Relaxed structures from a DFT study of an O vacancy near the interface of SiO2 on the polar faces of 4H-SiC

They can include metastable forms and reference structures, such as a clean host or a free molecule. Learned potentials proposed many of the starting structures, and made any amorphous part.

A periodic cell (C182H16O125Si240, charge +2), relaxed in HSE06:
563
Lattice="10.6704 11.089 0 -11.524 11.089 0 -0.8096 0.6209 25.9901" pbc="T T T"
C 4.056 4.636 0.521
C 3.635 15.721 0.516
C -7.926 7.627 0.637
C 3.165 7.628 0.646
C 0.965 5.304 0.735
C -4.946 6.864 0.714
C 6.152 6.864 0.717
C -2.842 9.048 0.678
C 8.274 9.03 0.717
C -3.561 12.139 0.742
C 7.536 12.135 0.743
C -6.592 12.731 0.66
C 4.506 12.72 0.658
C 0.545 16.391 0.734
C 1.885 2.383 0.774
C -1.087 3.057 0.806
C -1.923 6.07 0.828
C 0.175 8.293 0.813
C -5.789 9.823 0.78
C 5.302 9.816 0.798
C -8.778 10.561 0.766
C 2.313 10.562 0.774
C -0.677 11.21 0.774
C 10.424 11.201 0.784
C 1.459 13.472 0.775
C -1.509 14.145 0.803
C -4.492 14.983 0.788
C 6.604 14.979 0.794
C -2.338 17.16 0.812
C -0.244 19.38 0.816
Si 2.746 5.856 1.186
Si 3.2 13.985 1.245
Si 2.326 16.941 1.18
Si -3.25 7.332 1.349
Si -6.221 8.09 1.339
Si 4.873 8.088 1.349
Si -4.066 10.333 1.285
Si 7.032 10.326 1.284
Si -7.902 13.99 1.25
Si -5.789 16.221 1.308
Si 5.309 16.218 1.306
Si 0.604 3.582 1.398
Si -2.366 4.321 1.411
Si -0.232 6.588 1.449
Si 1.888 8.822 1.357
Si -1.126 9.506 1.373
Si -7.063 11.046 1.367
Si 4.031 11.043 1.375
Si -10.065 11.751 1.392
Si 1.03 11.754 1.393
Si -4.926 13.27 1.36
Si 6.168 13.263 1.362
Si 0.181 14.671 1.399
Si -2.786 15.413 1.399
Si -0.652 17.675 1.446
Si -3.671 18.41 1.36
Si 1.468 19.908 1.352
Si -1.543 20.588 1.392
Si -1.893 12.459 1.51
Si 9.204 12.455 1.512
C 2.748 5.843 3.135
C 2.323 16.932 3.131
C -3.224 7.326 3.234
C -6.221 8.075 3.221
C 4.875 8.072 3.229
C 1.901 8.806 3.243
C -4.065 10.315 3.198
C 7.032 10.312 3.201
C -7.063 11.037 3.245
C -4.93 13.242 3.244
C 6.165 13.238 3.246
C -7.905 13.988 3.172
C 3.192 13.986 3.171
C -5.798 16.201 3.205
C 5.299 16.201 3.203
C -3.65 18.407 3.242
C 1.477 19.895 3.238
C 0.617 3.61 3.274
C -2.364 4.356 3.278
C -0.225 6.573 3.3
C -1.104 9.523 3.258
C 4.032 11.035 3.252
C -10.056 11.757 3.269
C 1.039 11.757 3.271
C -1.923 12.479 3.343
C 9.173 12.477 3.344
C 0.191 14.698 3.274
C -2.79 15.447 3.271
C -0.649 17.66 3.298
C -1.526 20.609 3.27
Si 2.339 4.127 3.828
Si 4.445 6.341 3.83
Si -4.508 8.574 3.837
Si 6.589 8.571 3.841
Si -6.216 14.477 3.848
Si 4.881 14.475 3.847
Si 1.914 15.214 3.826
Si 4.019 17.431 3.825
Si 0.209 1.895 3.926
Si -0.655 4.845 3.899
Si -3.662 5.598 3.855
Si 1.494 7.073 3.858
Si -1.52 7.807 3.889
Si -7.493 9.308 3.867
Si 3.603 9.307 3.873
Si 0.613 10.026 3.883
Si 8.723 10.749 3.905
Si -2.374 10.752 3.902
Si -5.355 11.52 3.864
Si 5.741 11.516 3.867
Si -8.341 12.268 3.86
Si 2.756 12.267 3.863
Si -0.218 12.985 3.928
Si -3.227 13.724 3.895
Si 7.868 13.721 3.897
Si -1.08 15.933 3.898
Si -4.088 16.684 3.86
Si 1.069 18.161 3.854
Si -1.945 18.892 3.894
Si 0.19 21.115 3.885
C 2.342 4.126 5.738
C -3.658 5.597 5.746
C 4.451 6.342 5.734
C -4.51 8.566 5.736
C 6.587 8.564 5.741
C -6.213 14.469 5.748
C 4.883 14.468 5.747
C 1.915 15.212 5.737
C 4.024 17.432 5.728
C 1.065 18.161 5.749
C 0.199 1.896 5.799
C -0.656 4.85 5.776
C 1.492 7.073 5.753
C -1.515 7.808 5.772
C -7.492 9.304 5.76
C 3.603 9.302 5.768
C 0.618 10.028 5.779
C -2.375 10.754 5.783
C 8.721 10.752 5.784
C -5.356 11.506 5.756
C 5.74 11.503 5.759
C -8.341 12.262 5.762
C 2.754 12.26 5.766
C -0.228 12.985 5.802
C -3.229 13.72 5.776
C 7.867 13.719 5.775
C -1.083 15.937 5.776
C -4.084 16.683 5.752
C -1.942 18.894 5.775
C 0.192 21.118 5.778
Si 0.639 3.628 6.38
Si -2.372 4.36 6.369
Si 2.762 5.843 6.384
Si -0.217 6.579 6.371
Si -3.235 7.327 6.357
Si -6.216 8.066 6.364
Si 4.882 8.065 6.373
Si 1.904 8.797 6.393
Si -1.088 9.531 6.398
Si -4.084 10.277 6.392
Si 7.012 10.275 6.397
Si -7.063 11.025 6.386
Si 4.034 11.024 6.393
Si -10.044 11.756 6.401
Si 1.053 11.755 6.405
Si -1.947 12.483 6.385
Si 9.15 12.482 6.384
Si -4.94 13.226 6.376
Si 6.156 13.223 6.377
Si -7.913 13.981 6.386
Si 3.184 13.979 6.387
Si 0.212 14.716 6.382
Si -2.798 15.449 6.374
Si -5.797 16.2 6.361
Si 5.3 16.198 6.355
Si 2.334 16.931 6.38
Si -0.644 17.666 6.37
Si -3.662 18.415 6.364
Si 1.479 19.886 6.386
Si -1.516 20.619 6.398
C -2.367 4.355 8.248
C -3.236 7.33 8.234
C -5.799 16.2 8.246
C 5.297 16.198 8.239
C -0.64 17.668 8.247
C -3.665 18.42 8.241
C 0.645 3.628 8.258
C 2.759 5.842 8.284
C -0.212 6.584 8.25
C -6.213 8.061 8.261
C 4.884 8.062 8.271
C -9.191 8.796 8.277
C 1.903 8.796 8.288
C -1.087 9.536 8.285
C -4.085 10.278 8.287
C 7.012 10.277 8.289
C -7.064 11.02 8.284
C 4.032 11.018 8.291
C -10.045 11.758 8.292
C 1.05 11.757 8.299
C -1.949 12.478 8.261
C 9.149 12.477 8.256
C -4.944 13.214 8.262
C 6.152 13.212 8.259
C -7.911 13.974 8.286
C 3.184 13.971 8.287
C 0.216 14.714 8.263
C -2.794 15.444 8.256
C 2.33 16.927 8.278
C -1.514 20.622 8.283
Si -1.057 3.103 8.841
Si -1.934 6.111 8.815
Si -1.485 14.192 8.849
Si -4.534 14.947 8.833
Si 6.563 14.943 8.827
Si -2.362 17.204 8.823
Si 1.053 5.345 8.906
Si -4.935 6.827 8.875
Si -7.912 7.562 8.906
Si 3.187 7.565 8.918
Si 0.195 8.303 8.905
Si -2.8 9.042 8.89
Si -5.793 9.781 8.909
Si 5.307 9.78 8.922
Si -8.767 10.521 8.908
Si 2.331 10.521 8.919
Si -11.761 11.264 8.903
Si -0.665 11.265 8.907
Si -3.651 12.005 8.908
Si 7.447 12.004 8.91
Si -6.644 12.739 8.931
Si 4.455 12.737 8.937
Si -9.615 13.489 8.919
Si 1.482 13.488 8.924
Si -7.49 15.697 8.916
Si 3.605 15.693 8.911
Si 0.624 16.432 8.908
Si -5.362 17.918 8.89
Si -0.23 19.387 8.896
Si -3.228 20.133 8.9
C -1.043 3.089 10.702
C -1.932 6.113 10.665
C -1.474 14.177 10.717
C -4.543 14.936 10.686
C 6.557 14.931 10.678
C -2.362 17.207 10.673
C 1.052 5.341 10.818
C -4.932 6.823 10.773
C -7.908 7.56 10.812
C 3.189 7.567 10.829
C 0.185 8.301 10.81
C -2.8 9.036 10.788
C -5.793 9.777 10.817
C 5.308 9.777 10.829
C -8.77 10.52 10.8
C 2.325 10.522 10.812
C -11.763 11.271 10.796
C -0.672 11.274 10.809
C -3.649 12.005 10.827
C 7.452 12.006 10.82
C -9.615 13.497 10.828
C 1.479 13.494 10.834
C -7.486 15.697 10.826
C 3.609 15.692 10.819
C 0.622 16.425 10.82
C -5.36 17.914 10.791
C -0.233 19.379 10.787
C -3.228 20.131 10.795
C -6.645 12.736 10.863
C 4.452 12.734 10.868
Si -2.365 4.346 11.079
Si -2.794 15.444 11.088
Si -1.51 1.422 11.441
Si 0.602 3.619 11.446
Si -5.327 5.083 11.373
Si -0.258 6.555 11.388
Si -3.215 7.285 11.361
Si -6.202 8.048 11.439
Si -9.202 8.793 11.407
Si 1.895 8.799 11.425
Si -1.097 9.551 11.396
Si -4.079 10.263 11.402
Si 7.02 10.275 11.433
Si -10.051 11.762 11.4
Si 1.046 11.763 11.412
Si -1.942 12.512 11.444
Si 6.18 13.247 11.44
Si -4.923 13.256 11.434
Si -5.755 16.179 11.393
Si 2.335 16.925 11.444
Si -0.685 17.647 11.392
Si -3.642 18.387 11.384
Si -1.51 20.628 11.386
Si 2.762 5.841 11.45
Si 4.899 8.055 11.468
Si -7.079 10.996 11.463
Si 4.024 10.993 11.479
Si -7.924 13.989 11.491
Si 3.174 13.985 11.496
Si 0.177 14.706 11.457
C -2.355 4.328 12.804
C -2.787 15.427 12.813
C -5.28 5.071 13.253
C -0.286 6.528 13.293
C -3.193 7.249 13.26
C -9.217 8.789 13.283
C 1.868 8.794 13.306
C -1.11 9.574 13.311
C -4.085 10.243 13.301
C 7.022 10.274 13.321
C -10.041 11.764 13.262
C 1.044 11.762 13.275
C -5.708 16.162 13.285
C -0.711 17.617 13.296
C -3.622 18.356 13.281
C -1.504 20.644 13.256
C -1.512 1.449 13.417
C 0.563 3.624 13.403
C 2.779 5.853 13.359
C -6.186 8.038 13.381
C 4.917 8.043 13.422
C -7.075 10.977 13.402
C 4.022 10.971 13.406
C -4.906 13.261 13.371
C 6.197 13.258 13.37
C 0.131 14.708 13.417
C 2.354 16.939 13.351
C -1.955 12.538 13.472
C -7.94 14.008 13.46
C 3.155 14.003 13.463
Si -0.907 4.783 13.835
Si -3.463 5.414 13.775
Si -1.507 7.802 13.807
Si -1.331 15.883 13.842
Si -3.886 16.531 13.789
Si -1.926 18.902 13.839
Si -2.741 2.87 13.86
Si -6.547 6.279 13.904
Si 4.545 6.284 13.931
Si 1.419 7.065 13.898
Si -4.448 8.472 13.911
Si -10.477 10.04 13.871
Si 0.617 10.049 13.897
Si -2.419 10.785 13.881
Si 8.732 10.774 13.912
Si -5.351 11.504 13.893
Si -3.179 13.984 13.873
Si 4.926 14.491 13.946
Si 0.996 18.154 13.89
Si 0.223 1.87 13.977
Si 2.244 4.189 14.027
Si 6.667 8.525 13.959
Si -7.541 9.206 14.008
Si 3.556 9.21 14.04
Si 5.75 11.514 13.96
Si -8.362 12.239 13.956
Si 2.741 12.228 13.959
Si -0.195 12.961 14.011
Si -6.178 14.493 13.964
Si 1.82 15.28 14.04
C -2.38 4.399 15.123
C -2.811 15.501 15.13
H 1.26 7.122 15.349
H 0.846 18.231 15.341
O -1.534 7.978 15.444
O -6.292 6.15 15.532
O -10.41 10.212 15.518
O 0.627 10.214 15.544
O 8.743 10.524 15.544
O -5.264 11.453 15.533
O -1.978 19.038 15.469
O 0.431 1.658 15.639
O 4.741 6.1 15.574
O -4.13 8.428 15.568
O 7.001 8.563 15.59
O -7.747 8.945 15.628
O 5.663 11.538 15.578
O -8.55 12.13 15.598
O 2.537 12.088 15.59
O -6.014 14.671 15.616
O 5.108 14.704 15.574
O 2.004 4.463 15.656
O 3.318 8.924 15.659
O 0.016 12.742 15.675
O 1.57 15.579 15.657
O -2.734 10.53 15.757
Si -3.026 20.106 16.108
H -2.4 4.437 16.209
Si -2.67 8.828 16.165
Si -9.992 11.637 16.189
Si 1.121 11.618 16.226
H -2.829 15.543 16.214
Si -6.374 15.95 16.532
Si 4.778 15.988 16.494
Si -4.122 11.254 16.613
H -0.724 1.741 17.073
Si 2.395 5.109 17.085
O 2.5 6.712 17.111
Si 3.093 8.232 17.119
Si -7.982 8.252 17.082
Si 5.817 11.839 17.14
Si 2.004 16.226 17.085
O 2.081 17.842 17.086
O -3.696 12.678 17.189
H -0.859 13.026 17.229
O 7.044 12.866 17.343
O -7.671 15.541 17.443
O 3.476 15.64 17.382
O -4.813 5.274 17.632
O -6.502 8.245 17.74
O -2.289 8.795 17.698
O -4.605 10.203 17.714
O 4.476 12.531 17.74
O -5.313 16.344 17.689
O -2.747 20.074 17.675
O 4.552 8.191 17.798
O -9.857 11.509 17.793
O 1.255 11.463 17.822
O 6.099 10.403 17.852
O -1.059 1.555 17.959
O -8.984 9.097 18.033
O 2.073 9.052 18.07
O -1.253 12.798 18.083
O 1.45 4.606 18.305
O 1.118 15.699 18.33
Si 8.194 13.224 18.418
Si -2.744 13.272 18.386
Si -5.359 9.008 18.545
O -2.867 14.889 18.459
O -2.372 3.752 18.606
Si 5.606 9.076 18.631
O -2.549 17.583 18.631
O -2.064 6.416 18.806
Si -9.598 10.323 18.886
Si 1.496 10.291 18.943
Si -3.094 19.094 18.899
O -4.269 7.941 19.046
Si -2.65 7.901 19.001
O -4.711 19.147 19.011
Si 4.149 13.289 19.137
Si -5.244 5.028 19.218
O 2.597 13.704 19.268
Si -5.619 16.37 19.299
O -8.693 13.749 19.433
Si -7.144 13.672 19.446
O 5.086 14.555 19.391
Si -2.785 16.194 19.432
O -6.498 12.255 19.503
Si -2.438 5.035 19.581
Si 1.697 3.833 19.697
H 4.896 6.23 19.744
O 0.078 10.012 19.662
O -3.277 12.582 19.742
O -6.182 14.849 19.684
Si 1.517 14.827 19.653
H 4.349 16.998 19.659
O -0.29 21.121 19.679
O -6.021 9.697 19.833
O 7.764 12.506 19.799
O 4.906 9.55 19.991
O -8.488 10.719 20.03
O -3.933 5.258 20.137
O -4.244 16.402 20.123
O 0.383 3.094 20.215
O 2.536 10.621 20.154
O 0.173 14.119 20.199
O -2.416 19.669 20.228
O -2.05 8.622 20.289
O 4.543 12.235 20.285
Si -6.925 10.887 20.368
O -1.681 15.954 20.565
Si 4.079 10.747 20.674
O -1.441 4.854 20.828
Si -0.99 9.712 20.836
Si -1.394 20.77 20.816
O 2.342 4.728 20.89
O 2.065 15.78 20.872
O -1.833 11.012 21.301
O 9.267 10.952 21.308
Si 8.238 12.205 21.305
Si -2.784 12.319 21.265
Si -0.874 14.734 21.273
Si -0.607 3.606 21.416
O -1.919 13.604 21.71
O -1.591 2.413 21.805
O 0.99 6.714 21.8
O 0.668 17.816 21.756
O -6.525 11.141 21.892
O -0.248 9.049 22.104
O -0.645 20.1 22.077
Si 1.596 5.282 22.241
O 4.513 10.655 22.227
O 6.911 11.968 22.21
O -4.12 12.199 22.182
Si 1.281 16.372 22.171
O 0.024 15.359 22.474
O 0.393 4.211 22.557
Si 0.161 7.669 22.812
Si -0.211 18.721 22.773
Si -5.427 11.666 22.993
Si 5.61 11.505 23.083
O -1.53 17.869 23.213
O -1.159 6.828 23.254
O 2.522 5.527 23.531
O 2.141 16.613 23.512
O 4.784 12.648 23.835
O -6.265 12.695 23.877
O -2.255 4.456 24.119
O 1.133 7.937 24.076
O -4.96 10.593 24.081
O -2.687 15.556 24.125
O 0.726 19.005 24.062
O -7.447 14.795 24.221
O 3.688 14.785 24.238
O -6.007 5.988 24.335
O -7.155 8.185 24.279
O -4.421 8.241 24.306
O 3.926 8.181 24.291
O -8.708 10.114 24.338
O -2.419 10.422 24.337
O 6.153 10.645 24.322
O -1.75 13.138 24.326
O -6.456 17.083 24.327
O -4.852 19.336 24.305
O -1.325 2.039 24.359
O 2.382 10.123 24.355
O -11.095 11.25 24.352
O -0.008 11.241 24.355
O -8.877 12.656 24.369
O 2.191 12.674 24.385
O -2.82 21.476 24.359
Si -1.523 5.879 24.507
Si -1.923 16.97 24.493
Si -7.853 16.272 24.634
Si 3.267 16.261 24.626
Si -5.777 7.51 24.842
Si 5.313 7.517 24.843
Si -8.649 8.562 24.782
Si 2.438 8.573 24.794
Si -3.814 9.698 24.799
Si -7.447 13.307 24.776
Si 3.647 13.289 24.763
Si 7.313 9.673 24.857
Si -9.593 11.316 24.916
Si 1.493 11.325 24.924
Si -1.468 11.645 24.905
Si 9.635 11.629 24.916
Si -2.3 3.124 25.077
Si -2.714 14.217 25.07
O -0.107 5.678 25.313
O -0.519 16.755 25.313
O -2.572 6.743 25.386
O -4.053 13.214 25.353
O 7.022 13.232 25.357
O -2.959 17.861 25.37
H 0.993 3.012 25.67
H -4.84 4.5 25.69
H -0.647 8.865 25.71
H 4.461 10.447 25.696
H -6.626 10.455 25.676
H 0.567 14.101 25.671
H -5.27 15.595 25.684
H -1.076 19.955 25.713
